Relaxed surfaces of TmMn6Ge6 (P6/mmm)

Miller indices refer to the conventional cell with roughly a = 5.2 Å, c = 8.1 Å. A slab's termination, or an adsorbate's site, needn't be the most stable one. Unless it was free, the lattice is the bulk crystal's, which may come from another functional.

A (10-10) slab (36 Ge, 36 Mn and 6 Tm atoms), relaxed in r2SCAN with the first 26 atoms held:
78
Lattice="5.1621 0 0 0 16.2392 0 0 0 27.2214" pbc="T T F"
Ge 0 0 12.121
Ge 0 4.06 12.121
Ge 0 8.12 12.121
Ge 0 12.179 12.121
Mn 1.291 2.037 12.866
Mn 3.872 2.037 12.866
Mn 1.291 6.082 12.866
Mn 3.872 6.082 12.866
Mn 1.291 10.157 12.866
Mn 3.872 10.157 12.866
Mn 1.291 14.202 12.866
Mn 3.872 14.202 12.866
Ge 2.581 0 13.611
Ge 2.581 4.06 13.611
Ge 2.581 8.12 13.611
Ge 2.581 12.179 13.611
Tm 0 0 15.101
Mn 2.581 2.037 15.101
Ge 0 2.787 15.101
Ge 0 5.332 15.101
Mn 2.581 6.082 15.101
Tm 0 8.12 15.101
Mn 2.581 10.157 15.101
Ge 0 10.907 15.101
Ge 0 13.452 15.101
Mn 2.581 14.202 15.101
Ge 2.581 0 7.559
Ge 2.581 4.06 7.648
Ge 2.581 8.12 7.559
Ge 2.581 12.179 7.648
Mn 1.344 2.033 8.337
Mn 3.818 2.033 8.337
Mn 1.344 6.086 8.337
Mn 3.818 6.086 8.337
Mn 1.344 10.153 8.337
Mn 3.818 10.153 8.337
Mn 1.344 14.206 8.337
Mn 3.818 14.206 8.337
Ge 0 0 8.968
Ge 0 4.06 8.999
Ge 0 8.12 8.968
Ge 0 12.179 8.999
Tm 2.581 0 10.599
Mn 0 2.046 10.614
Mn 0 6.073 10.614
Tm 2.581 8.12 10.599
Mn 0 10.166 10.614
Mn 0 14.193 10.614
Ge 2.581 2.799 10.673
Ge 2.581 5.321 10.673
Ge 2.581 10.918 10.673
Ge 2.581 13.441 10.673
Ge 2.581 0 16.585
Ge 2.581 8.12 16.585
Ge 2.581 4.06 16.651
Ge 2.581 12.179 16.651
Mn 1.289 2.02 17.319
Mn 3.873 2.02 17.319
Mn 1.289 6.1 17.319
Mn 3.873 6.1 17.319
Mn 1.289 10.139 17.319
Mn 3.873 10.139 17.319
Mn 1.289 14.219 17.319
Mn 3.873 14.219 17.319
Ge 0 4.06 18.052
Ge 0 12.179 18.052
Ge 0 0 18.17
Ge 0 8.12 18.17
Tm 2.581 0 19.559
Ge 2.581 2.79 19.571
Ge 2.581 5.33 19.571
Tm 2.581 8.12 19.559
Ge 2.581 10.909 19.571
Ge 2.581 13.449 19.571
Mn 0 2.048 19.723
Mn 0 6.072 19.723
Mn 0 10.167 19.723
Mn 0 14.191 19.723

A (10-11) slab (36 Ge, 36 Mn and 6 Tm atoms), relaxed in r2SCAN:
78
Lattice="5.1621 0 0 0 18.5379 0 0 0 25.8212" pbc="T T F"
Ge 2.581 7.858 7.536
Ge 0 17.127 7.536
Ge 0 4.459 7.734
Ge 2.581 13.728 7.734
Mn 2.581 5.34 7.779
Mn 0 14.609 7.779
Mn 1.303 0.709 7.896
Mn 3.86 0.709 7.896
Mn 1.278 9.978 7.896
Mn 3.884 9.978 7.896
Ge 2.581 2.872 8.241
Ge 0 12.141 8.241
Tm 0 7.116 8.819
Tm 2.581 16.385 8.819
Ge 0 2.176 9.593
Ge 2.581 11.445 9.593
Mn 1.314 4.264 9.978
Mn 3.848 4.264 9.978
Mn 2.581 8.925 10.004
Mn 1.267 13.533 9.978
Mn 3.895 13.533 9.978
Mn 0 18.194 10.004
Ge 2.581 6.431 10.234
Ge 0 15.7 10.234
Ge 2.581 0.226 10.359
Ge 0 9.495 10.359
Ge 2.581 2.5 11.546
Ge 0 11.769 11.546
Ge 0 5.688 11.563
Ge 2.581 14.957 11.563
Mn 0 3.177 11.925
Mn 1.293 7.794 11.948
Mn 3.869 7.794 11.948
Mn 2.581 12.446 11.925
Mn 1.288 17.063 11.948
Mn 3.875 17.063 11.948
Ge 0 0.669 12.299
Ge 2.581 9.938 12.299
Tm 2.581 4.957 12.911
Tm 0 14.225 12.911
Ge 0 9.244 13.522
Ge 2.581 18.513 13.522
Mn 1.293 2.119 13.873
Mn 3.869 2.119 13.873
Mn 0 6.736 13.896
Mn 1.288 11.388 13.873
Mn 3.875 11.388 13.873
Mn 2.581 16.005 13.896
Ge 0 4.225 14.258
Ge 2.581 7.413 14.275
Ge 2.581 13.494 14.258
Ge 0 16.682 14.275
Ge 0 0.418 15.462
Ge 2.581 9.687 15.462
Ge 2.581 3.482 15.587
Ge 0 12.751 15.587
Mn 2.581 0.988 15.817
Mn 1.314 5.649 15.844
Mn 3.848 5.649 15.844
Mn 0 10.257 15.817
Mn 1.267 14.918 15.844
Mn 3.895 14.918 15.844
Ge 0 7.737 16.228
Ge 2.581 17.006 16.228
Tm 0 2.797 17.003
Tm 2.581 12.066 17.003
Ge 2.581 7.041 17.581
Ge 0 16.31 17.581
Mn 1.303 9.204 17.925
Mn 3.86 9.204 17.925
Mn 1.278 18.473 17.925
Mn 3.884 18.473 17.925
Mn 2.581 4.573 18.042
Mn 0 13.842 18.042
Ge 0 5.454 18.088
Ge 2.581 14.723 18.088
Ge 2.581 2.055 18.285
Ge 0 11.324 18.285

A (20-21) slab (36 Ge, 36 Mn and 6 Tm atoms, net moment 0.1 μB), relaxed in r2SCAN with the first 28 atoms held:
78
Lattice="5.1621 0 0 2.5811 16.8433 0 0 0 27.8714" pbc="T T F"
Ge 5.162 10.951 11.601
Tm 2.581 6.642 11.96
Ge 5.162 2.332 12.319
Mn 1.291 0.184 12.501
Mn 3.872 0.184 12.501
Mn 5.162 8.606 12.501
Ge 2.581 9.329 12.7
Ge 5.162 14.866 12.679
Ge 5.162 6.246 13.397
Ge 2.581 11.783 13.375
Mn 1.291 4.084 13.575
Mn 3.872 4.084 13.575
Mn 5.162 12.506 13.575
Ge 2.581 1.937 13.756
Tm 2.581 14.47 14.115
Ge 5.162 10.16 14.474
Mn 1.291 8.013 14.656
Mn 3.872 8.013 14.656
Mn 5.162 16.434 14.656
Ge 2.581 5.851 14.834
Ge 5.162 0.314 14.855
Ge 5.162 2.768 15.531
Ge 5.162 14.075 15.552
Mn 2.581 3.491 15.73
Mn 3.872 11.913 15.73
Mn 6.453 11.913 15.73
Ge 2.581 9.765 15.911
Tm 5.162 5.455 16.27
Tm 5.162 7.808 7.756
Ge 2.581 3.535 7.987
Mn 1.313 1.369 8.094
Mn 3.849 1.369 8.094
Mn 2.581 9.862 8.104
Ge 2.581 16.09 8.22
Ge 5.162 10.49 8.404
Ge 2.581 7.478 8.924
Mn 2.581 13.697 9.078
Mn 1.319 5.313 9.213
Mn 3.843 5.313 9.213
Ge 5.162 12.886 9.171
Ge 5.162 3.195 9.28
Tm 5.162 15.648 9.627
Ge 2.581 11.362 10.187
Mn 5.162 0.842 10.354
Mn 3.865 9.176 10.377
Mn 6.459 9.176 10.377
Ge 5.162 7.032 10.546
Ge 2.581 1.477 10.575
Ge 2.581 3.93 11.225
Ge 2.581 15.288 11.184
Mn 5.162 4.662 11.411
Mn 3.866 13.116 11.44
Mn 6.458 13.116 11.44
Ge 2.581 1.107 16.672
Mn 2.581 7.424 16.837
Mn 3.865 15.803 16.791
Mn 6.459 15.803 16.791
Ge 5.162 8.178 16.994
Ge 2.581 13.649 17.06
Ge 5.162 10.645 17.66
Mn 1.277 2.888 17.852
Mn 3.885 2.888 17.852
Ge 2.581 5.015 17.878
Mn 2.581 11.263 17.872
Ge 5.162 0.722 18.023
Tm 5.162 13.339 18.603
Ge 2.581 8.941 18.953
Mn 1.238 6.82 19.051
Mn 3.925 6.82 19.051
Ge 5.162 16.139 19.08
Ge 5.162 4.599 19.22
Mn 2.581 15.284 19.185
Ge 2.581 1.8 19.819
Ge 2.581 12.894 20.002
Mn 3.892 10.777 20.14
Mn 6.432 10.777 20.14
Mn 5.162 2.148 20.177
Ge 5.162 8.628 20.267
